Relaxed structures from a DFT study of Ge(OMe)4 adsorbed on hydroxylated α-Al2O3(0001), with 15.3 bridging OH per nm²

They can include metastable forms and reference structures, such as a clean host or a free molecule. Learned potentials proposed many of the starting structures, and made any amorphous part.

The free adsorbate (C4GeH12O4), relaxed in r2SCAN+rVV10:
21
C4GeH12O4
Ge 0 0 0
C -1.388 -0.341 2.323
O -0.551 -0.97 1.351
H -1.645 -1.098 3.063
H -0.871 0.484 2.819
H -2.311 0.038 1.873
C -1.873 -0.562 -1.902
O -1.268 0.466 -1.117
H -1.145 -1.04 -2.561
H -2.337 -1.327 -1.271
H -2.647 -0.09 -2.507
C 2.203 -1.598 -0.17
O 1.147 -0.972 -0.9
H 2.823 -0.862 0.351
H 2.822 -2.128 -0.894
H 1.813 -2.313 0.559
C 1.058 2.501 -0.251
O 0.67 1.476 0.665
H 1.823 2.148 -0.948
H 0.202 2.87 -0.821
H 1.473 3.318 0.34

A slab (Al49C4GeH33O88), relaxed in r2SCAN+rVV10 with the first 35 atoms held:
175
Lattice="12.5758 0 0 -6.2879 10.891 0 0 0 28" pbc="T T F"
Al 0.001 0 5
Al 8.085 1.556 5
Al 3.594 3.112 5
Al -0.897 4.668 5
Al 7.187 6.224 5
Al 2.696 7.78 5
Al -1.796 9.335 5
O 11.002 0.59 5.137
O 1.299 1.069 5.137
O 3.871 1.453 5.137
O 6.511 2.146 5.137
O 9.383 2.625 5.137
O -0.621 3.009 5.137
O 2.019 3.702 5.137
O 4.892 4.181 5.137
O 7.464 4.565 5.137
O -2.472 5.258 5.137
O 0.401 5.737 5.137
O 2.972 6.121 5.137
O 5.612 6.814 5.137
O -4.091 7.293 5.137
O -1.519 7.677 5.137
O 1.121 8.369 5.137
O 3.994 8.848 5.137
O 6.565 9.233 5.137
O -3.37 9.925 5.137
O -0.498 10.404 5.137
O 2.074 10.789 5.137
Al 5.391 1.038 6.002
Al 0.899 2.594 6.002
Al 8.984 4.149 6.002
Al 4.492 5.705 6.002
Al 0.001 7.261 6.002
Al -4.49 8.817 6.002
Al 3.594 10.373 6.002
Al 2.697 0.519 6.281
Al 10.78 2.074 6.28
Al 6.289 3.631 6.282
Al 1.797 5.186 6.28
Al -2.695 6.743 6.281
Al 5.391 8.298 6.281
Al 0.897 9.855 6.282
O 4.275 0.068 7.28
O 6.79 0.561 7.278
O 9.6 0.933 7.279
O -0.214 1.618 7.28
O 2.298 2.116 7.279
O 5.106 2.492 7.279
O 7.869 3.177 7.281
O 10.381 3.669 7.275
O 0.615 4.045 7.278
O 3.375 4.736 7.284
O 5.888 5.228 7.279
O 8.698 5.599 7.277
O -1.114 6.288 7.277
O 1.398 6.782 7.281
O 4.205 7.156 7.282
O 6.97 7.844 7.28
O -3.089 8.337 7.28
O -0.284 8.711 7.281
O 2.478 9.402 7.28
O 4.994 9.893 7.277
O -4.772 10.266 7.278
Al -0.899 4.665 8.141
Al 2.693 7.782 8.148
Al -6.282 10.886 8.149
Al 8.086 1.555 8.155
Al 3.595 3.111 8.153
Al 7.187 6.221 8.152
Al -1.794 9.338 8.16
Al 5.388 1.041 8.614
Al 0.898 2.588 8.61
Al 8.977 4.146 8.61
Al 4.485 5.709 8.614
Al -0.003 7.263 8.609
Al -4.485 8.814 8.612
Al 3.593 10.376 8.609
O 8.365 0.128 9.461
O 11.192 0.469 9.468
O 1.12 0.959 9.466
O 3.87 1.684 9.464
O 6.694 2.041 9.47
O 9.198 2.518 9.467
O -0.626 3.22 9.454
O 2.197 3.592 9.469
O 4.698 4.083 9.47
O 7.459 4.786 9.463
O -2.29 5.142 9.459
O 0.203 5.629 9.469
O 2.96 6.35 9.474
O 5.794 6.701 9.472
O 8.296 7.182 9.461
O -1.514 7.881 9.473
O 1.303 8.267 9.471
O 3.814 8.743 9.461
O 6.571 9.451 9.464
O -3.177 9.805 9.467
O -0.687 10.3 9.46
Al 2.714 0.509 10.385
Al 10.782 2.053 10.391
Al 6.283 3.632 10.388
Al 1.782 5.187 10.383
Al -2.698 6.732 10.389
Al 5.398 8.294 10.385
Al 0.899 9.886 10.391
Al -0.008 0.013 10.72
Al 8.068 1.587 10.733
Al 3.561 3.145 10.727
Al -0.939 4.642 10.699
Al 7.172 6.24 10.725
Al 2.687 7.817 10.71
Al -1.791 9.331 10.743
O 6.921 0.475 11.583
O 9.606 1.082 11.569
O -0.416 1.526 11.63
O 2.452 1.997 11.616
O 5.102 2.678 11.576
O 7.668 3.112 11.634
O 10.521 3.521 11.584
H 8.412 3.74 11.626
O 0.612 4.224 11.558
O 3.141 4.679 11.624
O 6.041 5.117 11.616
O 8.707 5.764 11.571
O 1.474 6.733 11.593
O 4.207 7.319 11.572
O 6.773 7.766 11.633
O -2.929 8.204 11.587
H 7.528 8.381 11.63
O -0.244 8.991 11.629
O 2.291 9.334 11.617
O 5.153 9.771 11.61
H 3.036 9.959 11.645
O -4.757 10.428 11.573
O -2.21 10.869 11.619
H 4.845 0.575 11.65
H 0.333 2.144 11.657
H 3.889 5.299 11.656
O -1.346 6.128 11.671
H -0.503 6.595 11.719
H 0.168 8.133 11.77
H 7.175 0.105 12.431
H 2.87 1.708 12.43
H -1.656 3.353 12.443
H 6.455 4.824 12.431
H 5.563 9.481 12.428
H 9.786 1.361 12.466
H 5.265 2.948 12.479
H 0.76 4.399 12.488
H 8.909 6.054 12.467
H 1.732 6.447 12.474
H 4.364 7.596 12.475
H -2.669 7.92 12.471
H -4.597 10.723 12.469
H 9.181 3.635 13.98
O -2.857 6.818 14.05
H 1.299 8.235 14.076
O 0.118 6.57 14.225
H -0.414 8.603 14.212
O -1.422 4.238 14.326
H 7.963 7.804 14.277
C 0.376 7.942 14.577
C 9.982 3.507 14.715
Ge -1.454 5.955 14.685
H 10.265 2.453 14.755
C -3.83 7.409 14.926
H -3.388 8.215 15.513
H 8.322 6.668 15.605
H 9.627 3.808 15.705
H 0.488 8.05 15.66
O -1.679 6.156 16.43
H 0.305 5.867 17.035
H -0.744 4.442 17.179
C -0.711 5.533 17.269
H -0.942 5.809 18.298

A slab (Al49C4GeH33O88), relaxed in r2SCAN+rVV10 with the first 35 atoms held:
175
Lattice="12.5758 0 0 -6.2879 10.891 0 0 0 28" pbc="T T F"
Al 0.001 0 5
Al 8.085 1.556 5
Al 3.594 3.112 5
Al -0.897 4.668 5
Al 7.187 6.224 5
Al 2.696 7.78 5
Al -1.796 9.335 5
O 11.002 0.59 5.137
O 1.299 1.069 5.137
O 3.871 1.453 5.137
O 6.511 2.146 5.137
O 9.383 2.625 5.137
O -0.621 3.009 5.137
O 2.019 3.702 5.137
O 4.892 4.181 5.137
O 7.464 4.565 5.137
O -2.472 5.258 5.137
O 0.401 5.737 5.137
O 2.972 6.121 5.137
O 5.612 6.814 5.137
O -4.091 7.293 5.137
O -1.519 7.677 5.137
O 1.121 8.369 5.137
O 3.994 8.848 5.137
O 6.565 9.233 5.137
O -3.37 9.925 5.137
O -0.498 10.404 5.137
O 2.074 10.789 5.137
Al 5.391 1.038 6.002
Al 0.899 2.594 6.002
Al 8.984 4.149 6.002
Al 4.492 5.705 6.002
Al 0.001 7.261 6.002
Al -4.49 8.817 6.002
Al 3.594 10.373 6.002
Al 2.696 0.519 6.28
Al 10.78 2.075 6.281
Al 6.288 3.631 6.281
Al 1.798 5.187 6.281
Al -2.694 6.742 6.281
Al 5.39 8.298 6.282
Al 0.899 9.854 6.28
O 4.276 0.065 7.276
O 6.79 0.56 7.277
O 9.598 0.933 7.28
O -0.218 1.622 7.281
O 2.295 2.116 7.275
O 5.108 2.489 7.278
O 7.869 3.177 7.282
O 10.382 3.671 7.28
O 0.614 4.046 7.278
O 3.377 4.733 7.281
O 5.891 5.226 7.28
O 8.699 5.6 7.281
O -1.115 6.288 7.281
O 1.399 6.783 7.28
O 4.209 7.156 7.28
O 6.97 7.844 7.281
O -3.092 8.337 7.277
O -0.282 8.712 7.278
O 2.478 9.4 7.282
O 4.992 9.895 7.279
O -4.775 10.267 7.278
Al -1.795 9.336 8.145
Al 0.001 -0.001 8.153
Al 8.085 1.554 8.15
Al 3.594 3.109 8.153
Al -0.897 4.667 8.151
Al 7.186 6.222 8.153
Al 2.698 7.778 8.152
Al 5.387 1.042 8.61
Al 0.897 2.594 8.61
Al 8.978 4.15 8.613
Al 4.489 5.702 8.614
Al -0.001 7.262 8.61
Al -4.494 8.818 8.61
Al 3.592 10.374 8.613
O 3.86 1.672 9.447
O 8.362 0.12 9.466
O 11.187 0.476 9.474
O 1.107 0.961 9.459
O 6.7 2.034 9.469
O 9.201 2.522 9.469
O -0.621 3.234 9.466
O 2.2 3.592 9.464
O 4.702 4.072 9.468
O 7.462 4.787 9.471
O -2.289 5.146 9.472
O 0.213 5.634 9.468
O 2.971 6.346 9.464
O 5.796 6.701 9.47
O 8.298 7.188 9.467
O -1.519 7.899 9.46
O 1.302 8.258 9.474
O 3.807 8.745 9.468
O 6.563 9.453 9.464
O -3.183 9.812 9.461
O -0.683 10.303 9.46
Al 2.692 0.519 10.377
Al 10.786 2.072 10.384
Al 6.283 3.628 10.401
Al 1.8 5.185 10.384
Al -2.695 6.744 10.38
Al 5.391 8.296 10.386
Al 0.895 9.852 10.391
Al -0.01 0.017 10.729
Al 8.068 1.576 10.717
Al 3.566 3.125 10.728
Al -0.92 4.692 10.723
Al 7.165 6.241 10.727
Al 2.671 7.802 10.724
Al -1.816 9.356 10.71
O 5.112 2.659 11.536
O 6.947 0.446 11.62
H 4.838 0.614 11.588
O 9.61 1.1 11.572
O -0.412 1.545 11.635
O 2.43 1.998 11.581
H 0.35 2.151 11.631
O 7.669 3.095 11.637
O -2.037 3.554 11.619
O 0.619 4.216 11.574
O 3.164 4.652 11.628
O 6.031 5.116 11.602
O 8.71 5.769 11.572
O -1.316 6.217 11.634
O 1.55 6.667 11.614
H -0.56 6.83 11.644
O 4.213 7.329 11.571
O 6.768 7.766 11.632
O -2.937 8.225 11.61
H 7.517 8.386 11.644
O -0.284 8.897 11.58
O 2.278 9.327 11.63
O 5.152 9.778 11.62
H 3.035 9.937 11.641
O -4.754 10.432 11.56
O -2.202 10.889 11.617
H 8.416 3.717 11.654
H 3.93 5.251 11.651
H 7.374 0.105 12.41
H 2.72 1.681 12.442
H -1.607 3.255 12.424
H 1.966 6.375 12.428
H -2.493 7.913 12.401
H 5.571 9.479 12.431
H 9.777 1.376 12.472
H 5.245 2.607 12.485
H 0.79 4.503 12.47
H 6.355 4.812 12.452
H 8.864 6.055 12.472
H 4.375 7.605 12.473
H -0.235 9.243 12.476
H -4.512 10.655 12.465
H 7.184 2.163 13.773
O 2.62 0.545 14.07
H 0.78 1.394 14.209
O 5.253 1.662 14.232
H -1.24 7.68 14.244
O -1.218 9.718 14.271
H -2.842 8.414 14.507
C 6.648 1.652 14.576
Ge 4.239 0.314 14.705
H 7.037 0.633 14.671
C -1.776 8.489 14.746
C 1.666 1.301 14.839
H 2.051 2.299 15.067
H 6.8 2.18 15.521
H 1.42 0.787 15.768
H -1.651 8.386 15.827
O 3.963 0.269 16.452
H -0.463 10.306 16.914
C 5.085 0.119 17.313
H 5.579 1.08 17.488
H -1.564 10.625 18.268

A slab (Al49C4GeH33O88), relaxed in r2SCAN+rVV10 with the first 35 atoms held:
175
Lattice="12.5758 0 0 -6.2879 10.891 0 0 0 28" pbc="T T F"
Al 0.001 0 5
Al 8.085 1.556 5
Al 3.594 3.112 5
Al -0.897 4.668 5
Al 7.187 6.224 5
Al 2.696 7.78 5
Al -1.796 9.335 5
O 11.002 0.59 5.137
O 1.299 1.069 5.137
O 3.871 1.453 5.137
O 6.511 2.146 5.137
O 9.383 2.625 5.137
O -0.621 3.009 5.137
O 2.019 3.702 5.137
O 4.892 4.181 5.137
O 7.464 4.565 5.137
O -2.472 5.258 5.137
O 0.401 5.737 5.137
O 2.972 6.121 5.137
O 5.612 6.814 5.137
O -4.091 7.293 5.137
O -1.519 7.677 5.137
O 1.121 8.369 5.137
O 3.994 8.848 5.137
O 6.565 9.233 5.137
O -3.37 9.925 5.137
O -0.498 10.404 5.137
O 2.074 10.789 5.137
Al 5.391 1.038 6.002
Al 0.899 2.594 6.002
Al 8.984 4.149 6.002
Al 4.492 5.705 6.002
Al 0.001 7.261 6.002
Al -4.49 8.817 6.002
Al 3.594 10.373 6.002
Al 2.696 0.519 6.282
Al 10.78 2.075 6.28
Al 6.289 3.631 6.28
Al 1.797 5.187 6.281
Al -2.694 6.742 6.282
Al 5.391 8.298 6.281
Al 0.898 9.854 6.281
O 4.276 0.065 7.282
O 6.788 0.559 7.276
O 9.599 0.933 7.278
O -0.215 1.621 7.281
O 2.298 2.116 7.279
O 5.106 2.488 7.278
O 7.869 3.177 7.276
O 10.383 3.671 7.277
O 0.615 4.045 7.28
O 3.375 4.734 7.279
O 5.889 5.228 7.275
O 8.7 5.6 7.28
O -1.114 6.289 7.282
O 1.398 6.783 7.28
O 4.207 7.157 7.279
O 6.971 7.845 7.281
O -3.091 8.338 7.281
O -0.283 8.712 7.282
O 2.479 9.4 7.28
O 4.993 9.894 7.278
O -4.773 10.268 7.28
Al 8.086 1.556 8.143
Al 3.595 3.112 8.151
Al -0.898 4.666 8.151
Al 7.186 6.221 8.152
Al 2.696 7.779 8.152
Al -1.795 9.334 8.155
Al -6.285 10.889 8.15
Al 5.388 1.038 8.611
Al 0.897 2.594 8.611
Al 8.979 4.154 8.611
Al 4.489 5.707 8.609
Al -0.003 7.263 8.614
Al -4.492 8.813 8.614
Al 3.591 10.373 8.61
O 8.355 0.117 9.454
O 11.188 0.477 9.467
O 1.114 0.966 9.467
O 3.87 1.675 9.464
O 6.698 2.036 9.462
O 9.195 2.525 9.461
O -0.621 3.231 9.464
O 2.203 3.588 9.471
O 4.701 4.077 9.457
O 7.451 4.779 9.455
O -2.284 5.145 9.47
O 0.216 5.633 9.47
O 2.971 6.346 9.465
O 5.795 6.703 9.463
O 8.297 7.182 9.468
O -1.52 7.898 9.473
O 1.304 8.258 9.473
O 3.807 8.746 9.467
O 6.566 9.457 9.465
O -3.185 9.812 9.472
O -0.684 10.3 9.471
Al 2.697 0.518 10.384
Al 10.778 2.071 10.384
Al 6.284 3.627 10.38
Al 1.801 5.186 10.384
Al -2.697 6.74 10.403
Al 5.393 8.297 10.384
Al 0.9 9.854 10.394
Al 12.554 0.021 10.722
Al 8.066 1.569 10.705
Al 3.579 3.133 10.723
Al -0.917 4.685 10.72
Al 7.16 6.237 10.725
Al 2.674 7.803 10.724
Al -1.817 9.353 10.73
O 9.61 1.096 11.539
O 8.705 5.77 11.534
O 6.937 0.45 11.604
H 4.832 0.605 11.632
O -0.415 1.546 11.63
O 2.459 1.999 11.619
H 0.343 2.156 11.64
O 5.122 2.663 11.559
O -2.038 3.551 11.616
H 8.426 3.707 11.63
O 0.625 4.21 11.571
O 3.175 4.655 11.63
O 6.025 5.11 11.586
H 3.932 5.266 11.64
O -1.318 6.202 11.644
O 1.555 6.666 11.618
O 4.215 7.326 11.57
O 6.759 7.762 11.628
O -2.951 8.228 11.606
O -0.274 8.879 11.577
O 2.277 9.325 11.634
O 5.149 9.777 11.618
H 3.024 9.949 11.642
O -4.766 10.441 11.572
O -2.211 10.882 11.635
O 7.676 3.087 11.651
H -0.568 6.821 11.664
H 7.526 8.36 11.652
H 2.89 1.695 12.422
H 5.35 2.975 12.44
H -1.604 3.201 12.399
H 1.98 6.368 12.427
H 5.576 9.476 12.423
H 7.344 0.242 12.45
H 9.648 1.353 12.464
H 0.794 4.487 12.471
H 6.28 4.869 12.48
H 8.827 5.703 12.481
H 4.384 7.602 12.47
H -2.616 7.92 12.45
H -0.106 9.166 12.474
H -4.611 10.726 12.472
H -2.034 5.153 13.883
H 5.131 1.43 14.13
O 8.448 1.485 14.063
O 8.635 4.449 14.12
O 6.054 3.305 14.189
H 2.851 10.508 14.441
H 4.127 2.811 14.632
Ge 7.746 3.011 14.582
H 10.468 3.536 14.61
C -2.585 4.522 14.584
C 5.114 2.355 14.716
C 8.786 0.471 15.021
H 7.917 0.176 15.613
H -2.547 4.951 15.589
H 9.572 0.81 15.698
H 5.318 2.13 15.766
O 7.839 2.861 16.348
H 7.839 4.905 16.804
H 6.275 4.09 16.993
C 7.358 3.967 17.102
H 7.585 3.775 18.152

A slab (Al49C4GeH33O88), relaxed in r2SCAN+rVV10 with the first 35 atoms held:
175
Lattice="12.5758 0 0 -6.2879 10.891 0 0 0 28" pbc="T T F"
Al 0.001 0 5
Al 8.085 1.556 5
Al 3.594 3.112 5
Al -0.897 4.668 5
Al 7.187 6.224 5
Al 2.696 7.78 5
Al -1.796 9.335 5
O 11.002 0.59 5.137
O 1.299 1.069 5.137
O 3.871 1.453 5.137
O 6.511 2.146 5.137
O 9.383 2.625 5.137
O -0.621 3.009 5.137
O 2.019 3.702 5.137
O 4.892 4.181 5.137
O 7.464 4.565 5.137
O -2.472 5.258 5.137
O 0.401 5.737 5.137
O 2.972 6.121 5.137
O 5.612 6.814 5.137
O -4.091 7.293 5.137
O -1.519 7.677 5.137
O 1.121 8.369 5.137
O 3.994 8.848 5.137
O 6.565 9.233 5.137
O -3.37 9.925 5.137
O -0.498 10.404 5.137
O 2.074 10.789 5.137
Al 5.391 1.038 6.002
Al 0.899 2.594 6.002
Al 8.984 4.149 6.002
Al 4.492 5.705 6.002
Al 0.001 7.261 6.002
Al -4.49 8.817 6.002
Al 3.594 10.373 6.002
Al 2.696 0.518 6.282
Al 10.78 2.074 6.281
Al 6.289 3.631 6.281
Al 1.797 5.186 6.281
Al -2.694 6.743 6.28
Al 5.391 8.299 6.28
Al 0.897 9.856 6.281
O 4.277 0.069 7.279
O 6.789 0.561 7.277
O 9.6 0.933 7.279
O -0.215 1.619 7.282
O 2.297 2.116 7.279
O 5.107 2.493 7.279
O 7.87 3.176 7.281
O 10.382 3.67 7.278
O 0.614 4.045 7.28
O 3.375 4.735 7.284
O 5.889 5.227 7.278
O 8.7 5.597 7.277
O -1.114 6.287 7.281
O 1.398 6.782 7.282
O 4.205 7.156 7.28
O 6.969 7.843 7.277
O -3.089 8.336 7.276
O -0.284 8.711 7.28
O 2.477 9.402 7.28
O 4.993 9.894 7.276
O -4.773 10.266 7.277
Al -0.899 4.665 8.148
Al 7.189 6.223 8.145
Al 2.694 7.783 8.144
Al 8.086 1.553 8.155
Al 3.595 3.11 8.154
Al -1.797 9.338 8.156
Al -6.283 10.885 8.156
Al 5.387 1.041 8.614
Al 0.898 2.586 8.611
Al 8.978 4.146 8.61
Al 4.486 5.708 8.611
Al -0.004 7.265 8.609
Al -4.486 8.816 8.612
Al 3.595 10.377 8.609
O 8.365 0.129 9.458
O 11.193 0.468 9.471
O 1.117 0.958 9.466
O 3.87 1.685 9.464
O 6.695 2.041 9.469
O 9.201 2.519 9.469
O -0.625 3.225 9.461
O 2.199 3.594 9.467
O 4.699 4.084 9.473
O 7.459 4.785 9.461
O -2.295 5.137 9.473
O 0.205 5.633 9.472
O 2.962 6.351 9.475
O 5.789 6.697 9.471
O 8.3 7.179 9.451
O -1.513 7.885 9.473
O 1.301 8.266 9.475
O 3.815 8.745 9.459
O 6.566 9.45 9.459
O -3.173 9.806 9.457
O -0.68 10.299 9.461
Al 2.708 0.508 10.386
Al 10.786 2.053 10.385
Al 6.284 3.631 10.386
Al 1.785 5.188 10.372
Al -2.698 6.736 10.395
Al 5.399 8.296 10.389
Al 0.902 9.889 10.395
Al -0.004 0.007 10.737
Al 8.072 1.59 10.734
Al 3.562 3.141 10.73
Al -0.941 4.65 10.717
Al 7.172 6.234 10.708
Al 2.685 7.822 10.701
Al -1.785 9.337 10.734
O 6.926 0.48 11.584
H 4.845 0.592 11.628
O 9.612 1.083 11.561
O -0.415 1.535 11.627
O 2.436 2.006 11.604
H 0.355 2.127 11.643
O 5.103 2.677 11.578
O 7.666 3.112 11.632
O 10.527 3.524 11.616
O 0.621 4.227 11.555
O 3.144 4.681 11.629
O 6.05 5.115 11.626
O 8.7 5.783 11.586
O 1.494 6.731 11.619
O 4.199 7.332 11.587
O 6.782 7.761 11.604
O -2.933 8.222 11.579
H 7.525 8.39 11.59
O -0.248 9.009 11.647
O 2.294 9.338 11.609
O 5.169 9.764 11.632
H 3.036 9.965 11.638
O -4.745 10.432 11.554
O -2.206 10.88 11.598
H 8.414 3.733 11.658
H 3.899 5.293 11.661
O -1.339 6.156 11.654
H -0.507 6.643 11.659
H 0.178 8.179 11.876
H 7.179 0.109 12.432
H 2.78 1.695 12.444
H -1.643 3.223 12.432
H 6.505 4.792 12.408
H 1.889 6.432 12.443
H 9.79 1.304 12.475
H 5.27 2.953 12.478
H 0.823 4.391 12.475
H 8.777 6.16 12.47
H 4.306 7.726 12.453
H -2.708 7.945 12.472
H 5.582 9.502 12.463
H -4.513 10.521 12.484
H 5.863 6.801 13.698
H -1.78 9.726 13.898
H -2.119 5.759 14.186
O -3.584 7.163 14.157
H 4.092 0.466 14.415
O -3.796 10.086 14.354
O 6.459 8.621 14.509
C 5.724 7.394 14.605
C -2.394 10.301 14.594
H 4.67 7.662 14.715
C -2.62 6.403 14.909
Ge -4.415 8.535 14.89
H -1.882 7.054 15.383
H 6.017 6.81 15.484
H -2.135 10.057 15.63
H -3.113 5.806 15.677
O -4.14 8.305 16.616
H -4.322 10.285 17.272
H 6.78 9.301 17.418
C -4.705 9.282 17.489
H -4.421 9.009 18.506

The free adsorbate (C4GeH12O4), relaxed in r2SCAN+rVV10:
21
C4GeH12O4
Ge 0.224 -0.132 -0.451
C 2.006 1.857 -0.889
O 1.768 0.457 -1.021
H 3.008 2.049 -1.27
H 1.288 2.442 -1.472
H 1.96 2.18 0.157
C 0.987 -0.535 2.131
O 0.019 0.088 1.289
H 1.004 -1.62 1.99
H 1.992 -0.144 1.946
H 0.709 -0.318 3.162
C -0.948 -2.558 -0.679
O 0.255 -1.824 -0.894
H -1.228 -2.576 0.379
H -0.764 -3.58 -1.009
H -1.778 -2.145 -1.259
C -2.139 1.292 -0.379
O -1.108 0.733 -1.191
H -2.67 0.523 0.189
H -1.744 2.029 0.325
H -2.841 1.782 -1.054
